Relaxed structures from a DFT study of interstitial Si in IrSi (Pnma)

They can include metastable forms and reference structures, such as a clean host or a free molecule. Learned potentials proposed many of the starting structures, and made any amorphous part.

A periodic cell (Ir48Si49), relaxed in r2SCAN:
97
Lattice="0 -9.7603 6.2696 0 9.7603 6.2696 -11.0834 0 -6.2696" pbc="T T T"
Ir -11.073 0.797 -4.99
Si -10.047 0.852 -2.768
Si -10.082 4.066 -2.738
Si -10.086 -2.44 -2.63
Ir -8.313 -4.141 -1.86
Ir -8.313 -0.738 -1.86
Ir -8.315 2.45 -1.848
Ir -11.075 -7.328 -1.274
Ir -11.071 -4.213 -1.253
Ir -5.539 -0.845 -1.336
Ir -11.071 -0.667 -1.253
Ir -11.075 2.448 -1.274
Ir -5.549 2.449 -1.294
Ir -11.065 5.686 -1.277
Si -7.375 -2.44 -0.466
Si -7.303 -5.709 -0.398
Si -7.303 0.829 -0.398
Si -1.765 0.764 -0.434
Si -7.316 4.05 -0.38
Si -9.308 -7.327 0.382
Si -9.311 -4.104 0.411
Si -9.311 -0.776 0.412
Si -3.795 -0.839 0.357
Si -3.778 2.345 0.369
Si -9.308 2.448 0.382
Si -9.315 5.684 0.423
Ir -5.601 -2.441 1.21
Ir -11.072 -5.769 1.314
Ir -5.541 -5.696 1.255
Ir -5.541 0.817 1.256
Ir -11.072 0.89 1.315
Ir -5.538 3.972 1.278
Ir -11.073 4.083 1.279
Ir -8.295 -8.908 1.848
Ir -8.356 -2.441 1.833
Ir -2.765 0.747 1.847
Ir -8.295 4.029 1.848
Ir -8.307 -5.73 1.856
Ir -2.808 -2.441 1.879
Ir -8.307 0.851 1.856
Ir -8.346 7.319 1.868
Ir -2.74 3.81 1.952
Si -6.593 -4.085 2.689
Si -6.594 -0.795 2.688
Si -6.554 5.665 2.693
Si -6.554 8.976 2.692
Si -6.55 -7.286 2.766
Si -0.996 -4.077 2.77
Si -0.995 -0.803 2.769
Si -6.55 2.407 2.766
Si -0.963 2.374 2.787
Si -4.687 -2.44 3.372
Si -4.535 -5.732 3.497
Si -10.077 -2.44 3.547
Si -10.082 0.815 3.532
Si -4.535 0.852 3.497
Si -10.047 4.029 3.501
Si -4.54 7.321 3.464
Si -4.537 -8.938 3.561
Si -4.537 4.058 3.561
Ir -8.291 -4.112 4.426
Ir -8.291 -0.768 4.426
Ir -8.315 2.43 4.421
Ir -2.757 5.784 4.359
Ir -2.757 8.858 4.359
Ir -2.767 -7.298 4.456
Ir -2.763 -4.174 4.502
Ir -2.763 -0.705 4.502
Ir -2.767 2.417 4.456
Ir -5.539 5.726 4.934
Ir -5.514 -4.136 4.953
Ir -11.064 -0.805 4.993
Ir -5.514 -0.744 4.953
Ir -5.549 2.431 4.975
Si -3.936 -2.44 5.665
Si -1.492 -2.44 5.715
Si -1.765 4.116 5.835
Si -1.735 -5.776 5.944
Si -7.385 -2.44 5.855
Si -7.316 0.831 5.889
Si -1.735 0.896 5.944
Si -1.72 7.321 5.884
Si -3.778 2.536 6.638
Si -3.795 5.72 6.626
Si -9.315 -0.804 6.693
Si -3.736 -4.396 6.863
Si -3.737 -0.483 6.862
Ir -5.606 -2.44 7.508
Ir -5.538 0.91 7.548
Ir -0.034 -2.44 7.565
Ir -0.025 7.32 7.617
Ir -2.869 -2.439 7.945
Ir -2.765 4.134 8.116
Ir -2.74 1.07 8.221
Si -1.004 -4.089 8.971
Si -1.003 -0.791 8.971
Si -0.964 2.507 9.057

A periodic cell (Ir48Si49), relaxed in r2SCAN:
97
Lattice="0 -9.7603 6.2696 0 9.7603 6.2696 -11.0834 0 -6.2696" pbc="T T T"
Ir -11.065 0.705 -4.902
Si -9.891 2.439 -3.739
Si -10.049 -2.537 -2.766
Si -10.09 0.483 -2.541
Si -10.089 4.396 -2.541
Ir -8.287 -4.066 -1.879
Ir -8.289 -0.91 -1.857
Ir -8.22 2.439 -1.896
Ir -10.958 2.439 -1.459
Ir -11.02 -7.321 -1.256
Ir -11.062 -4.134 -1.288
Ir -5.533 -0.853 -1.287
Ir -5.48 2.439 -1.267
Si -7.233 -5.676 -0.446
Si -7.277 -2.475 -0.369
Si -7.273 0.784 -0.442
Si -1.749 0.802 -0.365
Si -7.273 4.095 -0.443
Si -9.14 -7.321 0.237
Si -9.287 2.439 0.329
Si -9.293 -4.029 0.363
Si -3.78 -0.853 0.366
Si -9.291 -0.823 0.426
Si -9.29 5.702 0.426
Si -3.742 2.439 0.505
Ir -11.07 0.903 1.224
Ir -11.07 3.976 1.224
Ir -5.536 -5.648 1.292
Ir -11.06 -2.464 1.321
Ir -5.512 -2.451 1.287
Ir -5.514 0.737 1.275
Ir -5.514 4.141 1.275
Ir -11.06 7.343 1.321
Ir -11.065 -5.587 1.367
Ir -8.313 -9.016 1.818
Ir -8.313 -5.626 1.818
Ir -8.279 -2.45 1.841
Ir -8.289 0.844 1.799
Ir -8.289 4.035 1.799
Ir -8.279 7.329 1.841
Ir -2.752 -2.448 1.861
Ir -2.756 0.666 1.882
Ir -2.756 4.213 1.882
Si -1.252 2.439 2.58
Si -6.441 -7.321 2.72
Si -0.979 -4.117 2.7
Si -6.525 -0.83 2.737
Si -6.452 2.439 2.668
Si -6.525 5.708 2.737
Si -6.512 -4.05 2.755
Si -1.009 -0.897 2.809
Si -6.512 8.929 2.755
Si -4.519 -2.448 3.517
Si -10.049 -2.345 3.504
Si -10.033 0.839 3.491
Si -4.516 0.775 3.546
Si -10.033 4.04 3.491
Si -4.516 4.104 3.546
Si -4.519 7.326 3.517
Si -4.512 -8.957 3.559
Si -4.512 -5.685 3.559
Ir -8.226 2.439 4.345
Ir -2.754 -4.083 4.414
Ir -8.289 -3.971 4.413
Ir -2.756 -0.889 4.45
Ir -8.287 -0.816 4.391
Ir -2.711 2.439 4.431
Ir -2.756 5.768 4.45
Ir -2.754 8.961 4.414
Ir -2.718 -7.321 4.482
Ir -5.533 -4.028 4.983
Ir -5.521 -0.85 4.991
Ir -11.062 -0.747 4.982
Ir -5.471 2.439 4.969
Ir -5.521 5.729 4.991
Ir -0.004 -1.071 5.087
Ir -0.004 5.949 5.087
Si -7.233 0.795 5.824
Si -1.74 0.79 5.837
Si -1.74 4.088 5.837
Si -1.749 -5.684 5.904
Si -1.78 -2.507 5.922
Si -7.277 -2.407 5.901
Si -1.78 7.386 5.922
Si -3.78 -4.029 6.636
Si -9.292 -0.852 6.632
Si -3.745 -0.815 6.667
Si -3.75 2.439 6.682
Si -3.745 5.694 6.667
Ir -5.512 -2.431 7.556
Ir -5.536 0.766 7.561
Ir -2.752 -2.433 8.131
Ir -2.763 0.804 8.128
Ir -2.763 4.075 8.128
Si -0.979 -0.765 8.97
Si -1.024 2.439 9.019
Si -1.009 -3.985 9.079

A periodic cell (Ir48Si49), relaxed in r2SCAN:
97
Lattice="0 -9.7603 6.2696 0 9.7603 6.2696 -11.0834 0 -6.2696" pbc="T T T"
Ir -11.066 0.908 -4.978
Si -10.069 -2.441 -2.791
Si -10.063 4.028 -2.758
Si -10.066 0.822 -2.694
Ir -8.285 -3.979 -1.896
Ir -8.286 -0.904 -1.896
Ir -8.296 2.463 -1.799
Ir -11.077 -7.329 -1.279
Ir -11.067 -4.037 -1.322
Ir -11.067 -0.846 -1.322
Ir -5.51 -0.806 -1.262
Ir -11.077 2.449 -1.28
Ir -5.52 2.432 -1.259
Ir -11.043 5.625 -1.302
Si -9.463 7.319 -0.59
Si -7.293 -5.645 -0.419
Si -7.248 -2.441 -0.371
Si -7.293 0.764 -0.42
Si -1.761 0.829 -0.366
Si -7.263 3.984 -0.311
Si -9.307 -7.225 0.383
Si -9.323 -4.041 0.372
Si -9.323 -0.84 0.37
Si -3.76 -0.805 0.438
Si -9.307 2.343 0.384
Si -3.753 2.432 0.396
Si -9.267 5.362 0.608
Ir -11.069 -5.696 1.27
Ir -5.518 -5.681 1.294
Ir -11.069 0.814 1.27
Ir -5.518 0.798 1.294
Ir -11.067 3.968 1.292
Ir -5.517 3.99 1.329
Ir -5.554 -2.44 1.362
Ir -8.398 7.319 1.69
Ir -8.294 -5.628 1.861
Ir -8.336 -2.438 1.894
Ir -2.792 -2.44 1.882
Ir -8.293 0.746 1.862
Ir -2.739 0.851 1.863
Ir -2.752 4.03 1.871
Ir -8.269 -8.691 1.966
Ir -8.268 3.809 1.966
Si -0.999 -4.097 2.706
Si -1 -0.785 2.707
Si -6.532 5.67 2.716
Si -6.533 8.969 2.717
Si -6.492 -7.255 2.803
Si -6.524 -4.078 2.782
Si -6.524 -0.803 2.784
Si -6.492 2.373 2.802
Si -0.995 2.473 2.78
Si -10.215 -2.441 3.386
Si -4.527 -8.947 3.546
Si -4.492 -5.734 3.515
Si -10.064 0.851 3.513
Si -4.492 0.851 3.516
Si -4.527 4.065 3.546
Si -10.065 4.057 3.575
Si -4.522 7.319 3.562
Si -4.531 -2.441 3.654
Ir -2.76 -7.332 4.436
Ir -2.758 -4.143 4.424
Ir -2.759 -0.739 4.424
Ir -2.76 2.449 4.435
Ir -2.736 5.647 4.441
Ir -2.737 8.992 4.441
Ir -8.291 -4.176 4.515
Ir -8.291 -0.707 4.516
Ir -8.296 2.418 4.47
Ir -5.516 -4.215 5.031
Ir -11.043 -0.747 4.967
Ir -5.516 -0.667 5.031
Ir -5.52 2.447 5.01
Ir -5.509 5.684 5.008
Si -7.019 -2.442 5.729
Si -1.82 -2.441 5.817
Si -1.748 -5.71 5.886
Si -1.747 0.828 5.886
Si -1.761 4.048 5.904
Si -1.831 7.319 5.87
Si -7.264 0.896 5.958
Si -3.756 -4.105 6.696
Si -3.756 -0.777 6.695
Si -3.753 2.445 6.665
Si -3.761 5.683 6.709
Si -9.265 -0.484 6.877
Ir -0.046 -2.439 7.494
Ir -0.052 7.32 7.524
Ir -5.562 -2.44 7.58
Ir -5.517 0.888 7.599
Ir -2.801 -2.44 8.118
Ir -2.752 0.848 8.14
Ir -2.739 4.026 8.132
Si -1.039 -4.085 8.973
Si -1.039 -0.796 8.974
Si -0.995 2.405 9.05

A periodic cell (Ir48Si49), relaxed in r2SCAN:
97
Lattice="0 -9.7603 6.2696 0 9.7603 6.2696 -11.0834 0 -6.2696" pbc="T T T"
Ir -11.08 0.931 -4.995
Si -10.105 0.852 -2.767
Si -10.045 4.019 -2.798
Si -9.43 -2.44 -2.255
Ir -8.286 -4.354 -1.872
Ir -8.286 -0.527 -1.872
Ir -8.307 2.425 -1.853
Ir -11.08 -4.043 -1.315
Ir -11.08 -0.837 -1.315
Ir -5.532 -0.756 -1.277
Ir -5.531 2.418 -1.277
Ir -11.078 5.535 -1.241
Si -7.276 -2.44 -0.51
Si -1.786 0.863 -0.364
Si -7.254 4.023 -0.411
Si -7.245 -5.771 -0.317
Si -7.244 0.891 -0.317
Si -10.844 7.319 0.29
Si -9.329 -7.278 0.352
Si -9.306 -4.093 0.411
Si -9.306 -0.787 0.41
Si -3.788 -0.773 0.435
Si -9.329 2.397 0.351
Si -3.767 2.49 0.365
Si -9.214 5.476 0.355
Ir -11.069 -5.623 1.242
Ir -11.069 0.743 1.243
Ir -5.515 -5.728 1.316
Ir -5.554 -2.441 1.27
Ir -5.515 0.848 1.317
Ir -11.08 3.945 1.275
Ir -5.524 4.025 1.267
Ir -8.516 7.319 1.646
Ir -8.29 -8.817 1.846
Ir -8.287 -5.747 1.846
Ir -8.341 -2.439 1.798
Ir -2.761 -2.441 1.805
Ir -8.286 0.865 1.846
Ir -8.29 3.935 1.846
Ir -2.76 4.077 1.844
Ir -2.787 0.909 1.857
Ir -0.035 -2.439 2.493
Si -1.159 -4.336 2.749
Si -6.538 -4.063 2.708
Si -6.537 -0.817 2.708
Si -1.011 2.52 2.732
Si -6.547 5.638 2.721
Si -6.546 9.001 2.72
Si -6.518 -7.313 2.77
Si -1.161 -0.544 2.75
Si -6.518 2.432 2.77
Si -4.543 -8.931 3.503
Si -4.541 -2.441 3.5
Si -10.045 0.86 3.472
Si -10.106 4.027 3.503
Si -4.542 4.05 3.503
Si -4.557 -5.681 3.565
Si -10.076 -2.441 3.59
Si -4.558 0.801 3.566
Si -4.577 7.32 3.581
Ir -2.779 -7.312 4.418
Ir -8.309 -4.183 4.369
Ir -8.309 -0.699 4.369
Ir -2.779 2.431 4.418
Ir -8.307 2.455 4.417
Ir -2.777 5.556 4.411
Ir -2.777 9.084 4.411
Ir -2.8 -4.082 4.45
Ir -2.801 -0.799 4.451
Ir -0.016 -7.348 4.966
Ir -5.558 -4.021 4.993
Ir -5.558 -0.861 4.993
Ir -11.078 -0.656 5.028
Ir -5.531 2.462 4.993
Ir -0.016 2.467 4.966
Ir -5.532 5.636 4.992
Si -2.003 7.32 5.73
Si -7.357 -2.441 5.752
Si -1.774 -5.69 5.868
Si -1.783 -2.441 5.888
Si -1.774 0.809 5.869
Si -7.254 0.857 5.858
Si -1.786 4.017 5.906
Si -9.214 -0.598 6.625
Si -3.767 2.391 6.635
Si -3.822 -4.052 6.695
Si -3.822 -0.829 6.696
Si -3.788 5.653 6.704
Ir -5.524 0.855 7.536
Ir -5.685 -2.441 7.598
Ir -0.037 -2.44 7.59
Ir -2.76 0.803 8.114
Ir -2.787 3.972 8.127
Ir -2.848 -2.441 8.154
Si -1.029 -4.059 9.021
Si -1.029 -0.821 9.021
Si -1.011 2.359 9.002

A periodic cell (Ir48Si49), relaxed in r2SCAN:
97
Lattice="0 -9.7603 6.2696 0 9.7603 6.2696 -11.0834 0 -6.2696" pbc="T T T"
Ir -11.069 0.766 -4.964
Si -10.052 -2.434 -2.74
Si -10.045 0.803 -2.697
Si -10.045 4.076 -2.698
Ir -8.289 -3.991 -1.807
Ir -8.287 -0.799 -1.842
Ir -8.251 2.441 -1.775
Ir -11.004 -7.321 -1.287
Ir -11.054 -4.031 -1.266
Ir -11.066 -0.854 -1.273
Ir -5.512 -0.748 -1.275
Ir -11.013 2.44 -1.254
Ir -11.066 5.731 -1.274
Ir -5.469 2.44 -1.243
Si -7.273 -5.671 -0.419
Si -7.282 0.803 -0.353
Si -1.683 0.795 -0.432
Si -7.282 4.077 -0.352
Si -7.313 -2.374 -0.334
Si -3.59 2.439 0.25
Si -9.283 -7.32 0.426
Si -9.279 -4.066 0.41
Si -9.313 -0.852 0.38
Si -3.743 -0.852 0.375
Si -9.313 5.732 0.38
Si -9.275 2.44 0.517
Ir -5.52 -5.783 1.237
Ir -11.069 -5.647 1.305
Ir -11.046 -2.45 1.3
Ir -5.51 -2.418 1.335
Ir -11.047 0.738 1.288
Ir -11.047 4.141 1.288
Ir -11.045 7.33 1.299
Ir -5.515 0.707 1.38
Ir -5.514 4.174 1.38
Ir -2.763 0.744 1.832
Ir -2.762 4.135 1.831
Ir -8.296 -8.956 1.872
Ir -8.296 -5.684 1.871
Ir -8.285 -2.449 1.875
Ir -2.728 -2.43 1.854
Ir -8.289 0.667 1.895
Ir -8.289 4.213 1.895
Ir -8.285 7.328 1.874
Si -4.341 2.44 2.544
Si -6.785 2.44 2.594
Si -6.512 -4.116 2.714
Si -0.975 -4.051 2.749
Si -0.89 2.44 2.733
Si -6.512 8.995 2.713
Si -6.557 -7.32 2.762
Si -6.542 -0.896 2.822
Si -0.961 -0.832 2.769
Si -6.542 5.776 2.822
Si -4.483 -8.921 3.504
Si -4.482 -5.72 3.504
Si -4.499 -2.537 3.517
Si -10.052 -2.447 3.53
Si -4.498 7.416 3.516
Si -10.049 0.776 3.559
Si -10.05 4.104 3.559
Si -4.54 0.483 3.741
Si -4.54 4.397 3.741
Ir -2.676 -7.321 4.358
Ir -8.287 -4.083 4.427
Ir -2.736 -4.066 4.404
Ir -2.74 -0.91 4.426
Ir -8.243 2.441 4.444
Ir -2.669 2.439 4.387
Ir -2.739 5.789 4.426
Ir -2.736 8.945 4.404
Ir -8.289 -0.889 4.462
Ir -5.407 2.441 4.824
Ir -5.512 -4.135 4.995
Ir -11.054 -0.85 5.004
Ir -5.537 -1.07 5.1
Ir -5.536 5.951 5.099
Si -1.683 -5.676 5.837
Si -7.274 0.791 5.85
Si -1.722 0.783 5.841
Si -1.723 4.095 5.84
Si -7.314 -2.507 5.935
Si -1.727 -2.475 5.913
Si -1.727 7.354 5.914
Si -3.742 -4.029 6.645
Si -3.736 2.439 6.612
Si -9.278 -0.815 6.679
Si -3.741 -0.823 6.709
Si -3.739 5.703 6.71
Ir -5.52 0.903 7.507
Ir -5.51 -2.464 7.603
Ir -2.728 -2.449 8.123
Ir -2.739 0.844 8.082
Ir -2.738 4.035 8.082
Si -0.961 -4.05 9.038
Si -0.974 -0.829 9.02
Si -0.902 2.439 8.951
